Relaxed structures: P4/nmm TmOI(001) on P-3m1 CaCd2P2(0001)

8 cells of TmOI(001) on 7 of CaCd2P2(0001), with [010] along [1-100]; the film is strained by −2.9% and −3.9% in the plane and +3.4% along its normal. The learned potential PET-MAD placed the film on the substrate, for up to three pairs of terminations. DFT then relaxed up to 6 Å on each side of the interface, with the rest of the substrate held and the rest of the film rigid, and the same atoms of each slab alone.

The interface (28 Ca, 56 Cd, 32 I, 32 O, 56 P and 32 Tm atoms), relaxed in r2SCAN+rVV10:
236
Lattice="0 7.4086 0 -14.9708 -3.7043 0 0 0 57.6" pbc="T T F"
Cd -12.835 -2.467 6.543
Cd -10.696 1.237 6.543
Cd -6.419 1.237 6.543
Cd -2.141 1.237 6.543
Cd -8.557 4.941 6.543
Cd -4.28 4.941 6.543
Cd -0.003 4.941 6.543
P -10.697 -1.233 7.082
P -6.42 -1.233 7.082
P -12.836 2.471 7.082
P -8.559 2.471 7.082
P -4.281 2.471 7.082
P -0.004 2.471 7.082
P -2.143 6.176 7.082
Ca -12.832 0.002 8.866
Ca -8.554 0.002 8.866
Ca -4.277 0.002 8.866
Ca 0 0.002 8.866
Ca -10.693 3.706 8.866
Ca -6.416 3.706 8.866
Ca -2.138 3.706 8.866
P -12.832 -2.469 10.524
P -10.693 1.235 10.524
P -6.416 1.235 10.524
P -2.139 1.235 10.524
P -8.555 4.939 10.524
P -4.277 4.939 10.524
P 0 4.94 10.524
Cd -10.693 -1.235 11.361
Cd -6.416 -1.235 11.361
Cd -12.832 2.47 11.361
Cd -8.555 2.47 11.361
Cd -4.277 2.47 11.361
Cd 0 2.47 11.361
Cd -2.139 6.174 11.361
Cd -12.832 -2.469 13.292
Cd -10.693 1.235 13.292
Cd -6.416 1.235 13.292
Cd -2.139 1.235 13.292
Cd -8.555 4.939 13.292
Cd -4.277 4.939 13.292
Cd 0 4.939 13.292
P -10.693 -1.235 14.152
P -6.416 -1.235 14.152
P -12.832 2.47 14.152
P -8.555 2.47 14.152
P -4.277 2.47 14.152
P 0 2.47 14.152
P -2.139 6.174 14.152
Ca -12.832 0 15.832
Ca -8.555 0 15.832
Ca -4.277 0 15.832
Ca 0 0 15.832
Ca -10.693 3.704 15.832
Ca -6.416 3.704 15.832
Ca -2.139 3.704 15.832
P -12.832 -2.469 17.512
P -10.693 1.235 17.512
P -6.416 1.235 17.512
P -2.139 1.235 17.512
P -8.555 4.939 17.512
P -4.277 4.939 17.512
P 0 4.939 17.512
Cd -10.693 -1.235 18.372
Cd -6.416 -1.235 18.372
Cd -12.832 2.47 18.372
Cd -8.555 2.47 18.372
Cd -4.277 2.47 18.372
Cd 0 2.47 18.372
Cd -2.139 6.174 18.372
Cd -12.832 -2.469 20.303
Cd -10.693 1.235 20.303
Cd -6.416 1.235 20.303
Cd -2.139 1.235 20.303
Cd -8.555 4.939 20.303
Cd -4.277 4.939 20.303
Cd 0 4.939 20.303
P -10.693 -1.235 21.163
P -6.416 -1.235 21.163
P -12.832 2.47 21.163
P -8.555 2.47 21.163
P -4.277 2.47 21.163
P 0 2.47 21.163
P -2.139 6.174 21.163
Ca -12.832 0 22.843
Ca -8.555 0 22.843
Ca -4.277 0 22.843
Ca 0 0 22.843
Ca -10.693 3.704 22.843
Ca -6.416 3.704 22.843
Ca -2.139 3.704 22.843
P -12.832 -2.469 24.523
P -10.693 1.235 24.523
P -6.416 1.235 24.523
P -2.139 1.235 24.523
P -8.555 4.939 24.523
P -4.277 4.939 24.523
P 0 4.939 24.523
Cd -10.693 -1.235 25.383
Cd -6.416 -1.235 25.383
Cd -12.832 2.47 25.383
Cd -8.555 2.47 25.383
Cd -4.277 2.47 25.383
Cd 0 2.47 25.383
Cd -2.139 6.174 25.383
Cd -12.832 -2.469 27.314
Cd -10.693 1.235 27.314
Cd -6.416 1.235 27.314
Cd -2.139 1.235 27.314
Cd -8.555 4.939 27.314
Cd -4.277 4.939 27.314
Cd 0 4.939 27.314
P -10.694 -1.238 28.16
P -6.416 -1.238 28.16
P -12.832 2.467 28.158
P -8.555 2.467 28.158
P -4.278 2.467 28.158
P -0.001 2.467 28.159
P -2.138 6.171 28.159
Ca -12.834 -0.003 29.829
Ca -8.555 -0.002 29.828
Ca -4.276 -0.003 29.829
Ca -10.694 3.693 29.831
Ca -6.416 3.693 29.832
Ca -2.139 3.697 29.831
Ca 0.001 7.401 29.831
P -12.84 -2.476 31.57
P -14.963 1.226 31.584
P -10.691 1.225 31.595
P -6.42 1.225 31.595
P -2.147 1.226 31.583
P -8.555 4.933 31.564
P -4.27 4.932 31.57
Cd -10.695 -1.248 32.161
Cd -6.414 -1.248 32.161
Cd -12.831 2.46 32.179
Cd -8.555 2.46 32.181
Cd -4.279 2.459 32.179
Cd -0.003 2.458 32.172
Cd -2.136 6.162 32.172
I -12.303 -0.734 35.388
I -8.563 -0.728 35.39
I -4.824 -0.734 35.388
I -12.308 2.964 35.4
I -8.563 2.967 35.406
I -4.819 2.964 35.399
I -1.075 2.965 35.39
I -1.081 6.669 35.39
Tm -14.178 -2.587 37.307
Tm -10.435 -2.582 37.308
Tm -14.177 1.111 37.307
Tm -10.435 1.108 37.309
Tm -6.693 1.108 37.309
Tm -2.95 1.111 37.307
Tm -6.692 4.826 37.308
Tm -2.949 4.821 37.307
O -12.307 -2.59 38.406
O -14.178 -0.739 38.426
O -10.435 -0.739 38.431
O -6.692 -0.739 38.431
O -12.307 1.112 38.41
O -8.564 1.112 38.411
O -4.821 1.112 38.41
O -1.078 1.113 38.407
O -14.177 2.966 38.421
O -10.435 2.967 38.418
O -6.692 2.967 38.418
O -2.95 2.966 38.421
O -8.564 4.819 38.406
O -4.82 4.819 38.406
O -1.078 4.817 38.407
O -2.949 6.67 38.426
Tm -12.308 -0.739 39.529
Tm -8.564 -0.739 39.531
Tm -4.819 -0.739 39.529
Tm -12.306 2.966 39.523
Tm -8.564 2.966 39.523
Tm -4.822 2.966 39.523
Tm -1.08 2.965 39.525
Tm -1.076 6.67 39.525
I -14.178 -2.591 41.437
I -14.178 1.113 41.437
I -10.435 1.113 41.437
I -6.692 1.113 41.437
I -2.949 1.113 41.437
I -10.435 4.817 41.437
I -6.692 4.817 41.437
I -2.949 4.817 41.437
I -12.307 -0.739 44.798
I -8.564 -0.739 44.798
I -4.822 -0.739 44.798
I -12.307 2.965 44.798
I -8.564 2.965 44.798
I -4.822 2.965 44.798
I -1.079 2.965 44.798
I -1.079 6.67 44.798
Tm -14.179 -2.592 46.728
Tm -14.179 1.113 46.728
Tm -10.436 1.113 46.728
Tm -6.694 1.113 46.728
Tm -2.951 1.113 46.728
Tm -10.436 4.817 46.728
Tm -6.694 4.817 46.728
Tm -2.951 4.817 46.728
O -12.306 -2.593 47.878
O -14.178 -0.741 47.896
O -10.435 -0.741 47.896
O -6.693 -0.741 47.896
O -12.306 1.111 47.878
O -8.564 1.111 47.878
O -4.821 1.111 47.878
O -1.078 1.111 47.878
O -14.178 2.964 47.896
O -10.435 2.963 47.896
O -6.693 2.963 47.896
O -2.95 2.963 47.896
O -8.564 4.815 47.878
O -4.821 4.815 47.878
O -1.078 4.815 47.878
O -2.95 6.668 47.896
Tm -12.307 -0.742 49.052
Tm -8.564 -0.742 49.052
Tm -4.821 -0.742 49.052
Tm -12.307 2.963 49.052
Tm -8.564 2.963 49.052
Tm -4.821 2.963 49.052
Tm -1.079 2.963 49.052
Tm -1.079 6.667 49.052
I -14.177 -2.593 51.002
I -14.177 1.111 51.002
I -10.434 1.111 51.002
I -6.691 1.111 51.002
I -2.949 1.111 51.002
I -10.434 4.816 51.002
I -6.691 4.816 51.002
I -2.949 4.816 51.002

The strained slab of P4/nmm TmOI(001) alone (32 I, 32 O and 32 Tm atoms), relaxed in r2SCAN+rVV10:
96
Lattice="0 7.4086 0 -14.9708 -3.7043 0 0 0 28.8" pbc="T T F"
I -12.306 -0.748 6.668
I -8.563 -0.748 6.668
I -4.82 -0.748 6.668
I -12.306 2.957 6.668
I -8.563 2.957 6.668
I -4.82 2.957 6.668
I -1.077 2.957 6.668
I -1.077 6.661 6.668
Tm -14.177 -2.6 8.587
Tm -14.177 1.104 8.587
Tm -10.434 1.104 8.587
Tm -6.692 1.104 8.587
Tm -2.949 1.104 8.587
Tm -10.434 4.809 8.587
Tm -6.692 4.809 8.587
Tm -2.949 4.809 8.587
O -12.306 -2.6 9.688
O -14.177 -0.748 9.705
O -10.434 -0.748 9.705
O -6.692 -0.748 9.705
O -12.306 1.104 9.688
O -8.563 1.104 9.688
O -4.82 1.104 9.688
O -1.078 1.104 9.688
O -14.177 2.956 9.705
O -10.434 2.956 9.705
O -6.692 2.957 9.705
O -2.949 2.957 9.705
O -8.563 4.809 9.688
O -4.82 4.809 9.688
O -1.078 4.809 9.688
O -2.949 6.661 9.705
Tm -12.306 -0.748 10.807
Tm -8.563 -0.748 10.807
Tm -4.82 -0.748 10.807
Tm -12.306 2.957 10.807
Tm -8.563 2.957 10.807
Tm -4.82 2.957 10.807
Tm -1.078 2.957 10.807
Tm -1.078 6.661 10.807
I -14.177 -2.6 12.729
I -14.177 1.105 12.729
I -10.434 1.105 12.729
I -6.691 1.104 12.729
I -2.949 1.104 12.729
I -10.434 4.809 12.729
I -6.691 4.809 12.729
I -2.949 4.809 12.729
I -12.306 -0.748 16.09
I -8.563 -0.748 16.09
I -4.821 -0.748 16.09
I -12.306 2.957 16.09
I -8.563 2.957 16.09
I -4.821 2.957 16.09
I -1.078 2.957 16.09
I -1.078 6.661 16.09
Tm -14.178 -2.6 18.02
Tm -14.178 1.104 18.02
Tm -10.435 1.104 18.02
Tm -6.693 1.104 18.02
Tm -2.95 1.104 18.02
Tm -10.435 4.808 18.02
Tm -6.693 4.809 18.02
Tm -2.95 4.809 18.02
O -12.306 -2.602 19.17
O -14.177 -0.749 19.187
O -10.434 -0.749 19.187
O -6.692 -0.749 19.187
O -12.306 1.102 19.17
O -8.563 1.102 19.17
O -4.82 1.102 19.17
O -1.077 1.102 19.17
O -14.177 2.955 19.187
O -10.434 2.955 19.187
O -6.692 2.955 19.187
O -2.949 2.955 19.187
O -8.563 4.807 19.17
O -4.82 4.807 19.17
O -1.077 4.807 19.17
O -2.949 6.659 19.187
Tm -12.306 -0.75 20.344
Tm -8.563 -0.75 20.344
Tm -4.821 -0.75 20.344
Tm -12.306 2.954 20.344
Tm -8.563 2.954 20.344
Tm -4.821 2.954 20.344
Tm -1.078 2.954 20.344
Tm -1.078 6.658 20.344
I -14.176 -2.602 22.294
I -14.176 1.103 22.294
I -10.433 1.103 22.294
I -6.691 1.103 22.294
I -2.948 1.103 22.294
I -10.433 4.807 22.294
I -6.691 4.807 22.294
I -2.948 4.807 22.294
